Relaxed structures from a DFT study of interstitial Cu at the I3 (T2) stacking fault on (0001) in Si (P63/mmc)

They can include metastable forms, forms that only their symmetry keeps from distorting, and reference structures, such as a clean host or a free molecule. Many lattices were held, and may come from another functional. Learned potentials proposed many of the starting structures, and made any amorphous part.

A periodic cell with the fault and a point defect at one site (1 Cu and 240 Si atoms, charge +1), relaxed in r2SCAN:
241
Lattice="11.487 -6.632 0 0 13.264 0 0 0 31.6319" pbc="T T T"
Si 5.743 -3.315 0.026
Si 9.573 -3.316 0.026
Si 0 0.001 0.025
Si 3.829 0 0.026
Si 7.658 0 0.025
Si 1.915 3.316 0.026
Si 5.743 3.316 0.026
Si 9.572 3.316 0.026
Si 0 6.632 0.026
Si 3.829 6.632 0.025
Si 7.658 6.632 0.026
Si 1.915 9.949 0.026
Si 5.744 -3.316 2.393
Si 9.573 -3.316 2.393
Si 0 0 2.393
Si 3.829 0 2.393
Si 7.658 0 2.393
Si 1.915 3.316 2.393
Si 5.743 3.316 2.393
Si 9.572 3.316 2.393
Si 0 6.632 2.393
Si 3.829 6.632 2.393
Si 7.658 6.632 2.393
Si 1.915 9.948 2.393
Si 7.658 -4.421 3.189
Si 1.915 -1.105 3.19
Si 5.744 -1.105 3.19
Si 9.573 -1.105 3.19
Si 0.001 2.211 3.19
Si 3.829 2.211 3.19
Si 7.658 2.211 3.19
Si 1.915 5.527 3.19
Si 5.744 5.527 3.19
Si 9.573 5.527 3.19
Si 0 8.843 3.189
Si 3.829 8.842 3.19
Si 7.659 -4.421 5.557
Si 1.915 -1.105 5.558
Si 5.744 -1.105 5.558
Si 9.573 -1.105 5.557
Si 0.001 2.21 5.558
Si 3.83 2.211 5.558
Si 7.658 2.21 5.558
Si 1.915 5.526 5.558
Si 5.744 5.526 5.558
Si 9.573 5.527 5.557
Si 0.001 8.843 5.557
Si 3.83 8.842 5.557
Si 5.744 -3.316 6.353
Si 9.573 -3.316 6.353
Si 0 0 6.355
Si 3.829 0 6.355
Si 7.658 0 6.355
Si 1.915 3.316 6.355
Si 5.744 3.316 6.355
Si 9.572 3.316 6.353
Si 0.001 6.632 6.353
Si 3.829 6.632 6.355
Si 7.658 6.632 6.353
Si 1.915 9.948 6.353
Si 5.744 -3.315 8.72
Si 9.574 -3.316 8.72
Si 0.001 0 8.723
Si 3.83 0 8.723
Si 7.658 0 8.723
Si 1.915 3.316 8.723
Si 5.744 3.316 8.723
Si 9.572 3.316 8.72
Si 0.001 6.631 8.72
Si 3.829 6.632 8.723
Si 7.658 6.631 8.72
Si 1.915 9.949 8.72
Si 7.659 -4.421 9.514
Si 1.916 -1.105 9.519
Si 5.744 -1.105 9.519
Si 9.574 -1.106 9.516
Si 0.001 2.211 9.519
Si 3.83 2.211 9.52
Si 7.658 2.211 9.519
Si 1.915 5.526 9.519
Si 5.744 5.526 9.519
Si 9.573 5.526 9.516
Si 0.001 8.843 9.514
Si 3.83 8.844 9.516
Si 7.659 -4.421 11.882
Si 1.915 -1.106 11.889
Si 5.744 -1.106 11.889
Si 9.576 -1.107 11.885
Si 0.001 2.211 11.889
Si 3.83 2.211 11.89
Si 7.659 2.211 11.889
Si 1.915 5.527 11.889
Si 5.745 5.527 11.889
Si 9.571 5.525 11.885
Si 0.001 8.843 11.882
Si 3.83 8.846 11.885
Si 5.746 -3.317 12.678
Si 9.571 -3.317 12.678
Si 3.83 0.001 12.684
Si 7.661 -0.002 12.675
Si 1.916 3.315 12.684
Si 5.743 3.315 12.684
Si 9.575 3.315 12.678
Si 0 6.634 12.678
Si 3.83 6.635 12.674
Si 7.659 6.634 12.678
Si 11.485 6.63 12.675
Si 1.913 9.947 12.678
Si 5.75 -3.318 15.028
Si 9.568 -3.319 15.028
Si 3.83 -0.001 15.037
Si 7.671 -0.007 15.023
Si 1.915 3.317 15.037
Si 5.745 3.317 15.037
Si 9.579 3.313 15.028
Si 0.001 6.639 15.028
Si 3.83 6.647 15.022
Si 7.658 6.639 15.028
Si 11.475 6.625 15.023
Si 1.909 9.946 15.028
Si 9.572 -5.527 15.83
Si 7.659 -2.211 15.83
Si 11.481 -2.207 15.805
Si 1.901 1.097 15.814
Si 5.758 1.098 15.814
Si 9.574 1.105 15.83
Si 3.83 4.437 15.814
Si 7.665 4.425 15.805
Si 1.915 7.738 15.83
Si 5.744 7.738 15.83
Si 3.83 11.046 15.805
Si 0 11.053 15.83
Si 9.565 -5.522 18.202
Si 7.659 -2.218 18.202
Si 11.446 -2.186 18.168
Si 1.829 1.056 18.185
Si 5.831 1.055 18.186
Si 9.581 1.11 18.202
Si 7.699 4.446 18.168
Si 3.83 4.523 18.185
Si 1.909 7.742 18.202
Si 5.751 7.743 18.202
Si 0 11.046 18.202
Si 3.829 11.006 18.168
Cu 3.83 2.213 18.509
Si 5.749 -3.316 19.01
Si 9.569 -3.319 19.01
Si 3.83 -0.089 19.026
Si 7.709 -0.028 19.046
Si 9.577 3.313 19.01
Si 1.838 3.362 19.027
Si 5.822 3.361 19.027
Si 0.002 6.637 19.01
Si 7.658 6.638 19.01
Si 11.438 6.604 19.046
Si 3.83 6.691 19.046
Si 1.91 9.947 19.01
Si 9.571 -3.314 21.361
Si 3.829 -0.013 21.377
Si 7.661 -0.001 21.388
Si 11.485 0.001 21.361
Si 1.903 3.323 21.377
Si 5.755 3.323 21.378
Si 9.574 3.318 21.362
Si 3.829 6.636 21.388
Si 7.66 6.634 21.361
Si 11.484 6.631 21.388
Si 1.915 9.946 21.361
Si 5.743 9.946 21.361
Si 3.829 2.211 22.144
Si 7.658 -4.42 22.157
Si 11.479 -4.419 22.168
Si 5.747 -1.113 22.168
Si 9.578 -1.108 22.167
Si 7.667 2.213 22.168
Si 1.909 5.534 22.168
Si 5.749 5.534 22.168
Si 9.567 5.524 22.167
Si 0 8.843 22.157
Si 3.829 8.85 22.167
Si 1.912 12.151 22.168
Si 7.658 -4.42 24.528
Si 11.485 -4.42 24.536
Si 5.745 -1.106 24.536
Si 9.575 -1.106 24.535
Si 3.829 2.212 24.522
Si 7.66 2.212 24.536
Si 1.913 5.529 24.536
Si 5.745 5.529 24.536
Si 9.571 5.526 24.535
Si 0 8.843 24.528
Si 3.829 8.846 24.535
Si 1.914 12.158 24.536
Si 11.486 -6.632 25.329
Si 5.745 -3.317 25.331
Si 9.57 -3.316 25.331
Si 3.829 0.002 25.326
Si 7.659 0 25.329
Si 1.915 3.316 25.326
Si 5.743 3.316 25.326
Si 9.575 3.316 25.331
Si -0.001 6.635 25.331
Si 3.829 6.634 25.329
Si 7.659 6.635 25.331
Si 1.913 9.947 25.331
Si 5.744 -3.316 27.698
Si 9.572 -3.316 27.698
Si 0 0 27.697
Si 3.829 0.002 27.695
Si 7.658 0 27.697
Si 1.915 3.316 27.695
Si 5.742 3.316 27.695
Si 9.573 3.316 27.698
Si 0 6.633 27.698
Si 3.829 6.633 27.697
Si 7.658 6.633 27.698
Si 1.914 9.948 27.698
Si 7.658 -4.42 28.495
Si 1.915 -1.104 28.492
Si 5.743 -1.104 28.492
Si 9.573 -1.105 28.494
Si 0.001 2.212 28.492
Si 3.829 2.211 28.493
Si 7.658 2.212 28.492
Si 1.915 5.527 28.492
Si 5.744 5.527 28.492
Si 9.572 5.527 28.494
Si 0 8.843 28.495
Si 3.829 8.844 28.494
Si 7.658 -4.421 30.862
Si 1.915 -1.105 30.861
Si 5.743 -1.105 30.861
Si 9.573 -1.105 30.861
Si 0 2.211 30.86
Si 3.829 2.211 30.861
Si 7.658 2.211 30.86
Si 1.915 5.527 30.86
Si 5.744 5.527 30.86
Si 9.573 5.527 30.861
Si 0 8.843 30.862
Si 3.829 8.843 30.861

A periodic cell with the fault and a point defect at one site (1 Cu and 240 Si atoms, charge +1), relaxed in r2SCAN:
241
Lattice="11.487 -6.632 0 0 13.264 0 0 0 31.6319" pbc="T T T"
Si 5.743 -3.315 0.03
Si 9.572 -3.316 0.029
Si 0 0 0.027
Si 3.829 0 0.027
Si 7.657 0 0.03
Si 1.914 3.316 0.027
Si 5.743 3.316 0.029
Si 9.572 3.317 0.03
Si 0 6.631 0.03
Si 3.828 6.631 0.03
Si 7.658 6.632 0.03
Si 1.914 9.948 0.029
Si 5.743 -3.316 2.398
Si 9.572 -3.317 2.397
Si 0 0 2.396
Si 3.829 0 2.396
Si 7.657 -0.001 2.398
Si 1.914 3.316 2.396
Si 5.743 3.316 2.397
Si 9.572 3.316 2.398
Si 0 6.632 2.398
Si 3.828 6.632 2.398
Si 7.658 6.631 2.398
Si 1.914 9.948 2.397
Si 7.658 -4.421 3.193
Si 1.914 -1.105 3.193
Si 5.743 -1.105 3.194
Si 9.572 -1.106 3.193
Si 0 2.21 3.193
Si 3.828 2.21 3.193
Si 7.658 2.211 3.193
Si 1.914 5.526 3.194
Si 5.743 5.526 3.193
Si 9.573 5.527 3.194
Si 0 8.843 3.193
Si 3.829 8.843 3.193
Si 7.658 -4.422 5.561
Si 1.914 -1.105 5.561
Si 5.743 -1.105 5.561
Si 9.572 -1.106 5.561
Si 0 2.21 5.561
Si 3.829 2.21 5.561
Si 7.658 2.21 5.561
Si 1.914 5.526 5.561
Si 5.743 5.526 5.561
Si 9.573 5.527 5.561
Si 0 8.842 5.561
Si 3.829 8.842 5.561
Si 5.743 -3.316 6.358
Si 9.572 -3.317 6.357
Si 0 0 6.358
Si 3.828 0 6.358
Si 7.657 0 6.358
Si 1.914 3.315 6.358
Si 5.743 3.315 6.357
Si 9.572 3.316 6.358
Si 0 6.631 6.358
Si 3.828 6.632 6.358
Si 7.658 6.632 6.358
Si 1.914 9.948 6.357
Si 5.743 -3.316 8.725
Si 9.573 -3.316 8.725
Si 0 0 8.726
Si 3.828 0 8.726
Si 7.657 0 8.725
Si 1.914 3.315 8.726
Si 5.743 3.315 8.725
Si 9.572 3.316 8.725
Si 0 6.631 8.725
Si 3.828 6.631 8.725
Si 7.658 6.632 8.725
Si 1.914 9.948 8.725
Si 7.658 -4.421 9.52
Si 1.914 -1.105 9.522
Si 5.743 -1.105 9.523
Si 9.572 -1.106 9.52
Si 0 2.21 9.522
Si 3.829 2.21 9.522
Si 7.658 2.211 9.52
Si 1.914 5.526 9.523
Si 5.744 5.526 9.52
Si 9.573 5.527 9.523
Si 0 8.842 9.52
Si 3.829 8.842 9.52
Si 7.658 -4.421 11.889
Si 1.915 -1.105 11.891
Si 5.743 -1.105 11.893
Si 9.573 -1.106 11.889
Si 0 2.211 11.891
Si 3.829 2.211 11.891
Si 7.658 2.211 11.889
Si 1.915 5.526 11.893
Si 5.744 5.526 11.889
Si 9.573 5.527 11.893
Si 0 8.843 11.889
Si 3.829 8.843 11.889
Si 5.743 -3.317 12.681
Si 9.572 -3.316 12.682
Si 0.001 0.001 12.685
Si 3.827 0.001 12.685
Si 7.659 0 12.681
Si 1.914 3.314 12.685
Si 5.744 3.316 12.682
Si 9.572 3.315 12.681
Si -0.001 6.632 12.681
Si 3.83 6.632 12.681
Si 7.657 6.632 12.681
Si 1.914 9.947 12.682
Si 5.745 -3.318 15.03
Si 9.572 -3.315 15.032
Si 0.002 0.001 15.036
Si 3.829 0.001 15.037
Si 7.661 0.001 15.031
Si 1.915 3.315 15.037
Si 5.745 3.317 15.032
Si 9.572 3.314 15.03
Si -0.001 6.634 15.03
Si 3.831 6.634 15.03
Si 7.656 6.633 15.03
Si 1.915 9.947 15.032
Si 9.57 -5.527 15.82
Si 3.831 -2.213 15.82
Si 7.656 -2.209 15.821
Si 1.915 1.106 15.837
Si 5.746 1.106 15.82
Si 9.573 1.106 15.828
Si -0.001 4.424 15.82
Si 3.831 4.424 15.82
Si 7.661 4.423 15.821
Si 1.915 7.735 15.821
Si 5.744 7.738 15.828
Si -0.001 11.052 15.82
Si 7.653 -2.207 18.192
Si 11.484 -2.201 18.19
Si 1.915 1.106 18.218
Si 5.753 1.105 18.19
Si 9.573 1.106 18.201
Si 3.834 4.431 18.19
Si 7.664 4.425 18.192
Si 11.482 4.414 18.19
Si 1.915 7.732 18.191
Si 5.744 7.738 18.201
Si 9.564 7.737 18.189
Si 3.835 11.046 18.19
Si 5.747 -3.316 18.997
Si 9.57 -3.314 18.971
Si 3.844 -0.008 18.981
Si 7.661 -0.002 18.997
Si 1.915 3.333 18.981
Si 5.747 3.318 18.971
Si 9.57 3.316 18.996
Si 0.001 6.635 18.997
Si 3.829 6.636 18.997
Si 7.657 6.631 18.997
Si 11.474 6.625 18.98
Si 1.915 9.945 18.971
Si 9.526 -3.29 21.313
Si 3.913 -0.049 21.332
Si 7.664 0.003 21.348
Si 11.481 0.003 21.348
Si 5.789 3.342 21.313
Si 9.572 3.309 21.348
Si 1.914 3.413 21.333
Si 3.835 6.636 21.348
Si 7.653 6.635 21.348
Si 11.402 6.585 21.332
Si 1.913 9.895 21.313
Si 5.743 9.942 21.348
Cu 1.912 1.103 21.757
Si 11.404 -4.372 22.174
Si 5.791 -1.132 22.192
Si 9.573 -1.099 22.156
Si 7.664 2.207 22.156
Si 11.481 2.208 22.156
Si 3.911 2.258 22.174
Si 5.743 5.534 22.155
Si 9.527 5.5 22.192
Si 1.915 5.581 22.192
Si 3.834 8.841 22.156
Si 7.652 8.839 22.156
Si 1.916 12.063 22.175
Si 7.658 -4.42 24.527
Si 11.474 -4.413 24.542
Si 9.572 -1.105 24.527
Si 3.843 2.219 24.542
Si 7.659 2.211 24.527
Si 5.745 5.528 24.526
Si 0.001 8.843 24.527
Si 3.829 8.843 24.527
Si 1.915 12.144 24.542
Si 5.75 -1.109 24.552
Si 1.915 5.535 24.552
Si 9.567 5.523 24.552
Si 9.561 -3.309 25.338
Si 0 0 25.324
Si 3.83 0.001 25.325
Si 7.664 0.004 25.334
Si 11.481 0.004 25.334
Si 1.915 3.318 25.324
Si 5.756 3.324 25.338
Si 9.573 3.31 25.334
Si 3.836 6.636 25.334
Si 7.653 6.637 25.334
Si 1.915 9.935 25.339
Si 5.743 9.941 25.334
Si 9.569 -3.314 27.704
Si 0 0 27.695
Si 3.829 0.001 27.695
Si 7.66 0.002 27.701
Si 11.485 0.001 27.701
Si 1.914 3.316 27.695
Si 5.746 3.318 27.704
Si 9.573 3.314 27.701
Si 3.831 6.633 27.701
Si 7.656 6.634 27.701
Si 1.914 9.945 27.704
Si 5.743 9.946 27.701
Si 7.657 -4.421 28.5
Si 1.915 -1.105 28.493
Si 5.744 -1.105 28.493
Si 9.572 -1.104 28.5
Si 0 2.211 28.493
Si 3.83 2.211 28.493
Si 7.659 2.211 28.5
Si 1.915 5.527 28.493
Si 5.744 5.528 28.5
Si 9.572 5.527 28.493
Si -0.001 8.842 28.5
Si 3.83 8.842 28.5
Si 7.657 -4.421 30.867
Si 1.914 -1.105 30.862
Si 5.743 -1.105 30.862
Si 9.572 -1.105 30.867
Si 0 2.211 30.862
Si 3.829 2.211 30.862
Si 7.658 2.211 30.867
Si 1.914 5.526 30.862
Si 5.744 5.527 30.867
Si 9.573 5.527 30.862
Si 0 8.842 30.867
Si 3.829 8.842 30.867
